Relaxed crystal structures

Nb5Te4 (I4/m), relaxed in PBEsol:
{"group": "I4/m", "cell": {"a": 10.282, "c": 3.624}, "sites": [["Nb", "2a", 0, 0, 0], ["Nb", "8h", 0.3107, 0.3781, 0], ["Te", "8h", 0.0589, 0.2864, 0]]}

HfNb4Sb4 (I4/m), relaxed in r2SCAN:
{"group": "I4/m", "cell": {"a": 10.485, "c": 3.577}, "sites": [["Hf", "2a", 0, 0, 0], ["Nb", "8h", 0.3064, 0.3655, 0], ["Sb", "8h", 0.0505, 0.2899, 0]]}

HfNb4C4 (I4/m), relaxed in r2SCAN:
{"group": "I4/m", "cell": {"a": 7.151, "c": 4.474}, "sites": [["Hf", "2a", 0, 0, 0], ["Nb", "8h", 0.1832, 0.3864, 0], ["C", "8h", 0.0988, 0.698, 0]]}
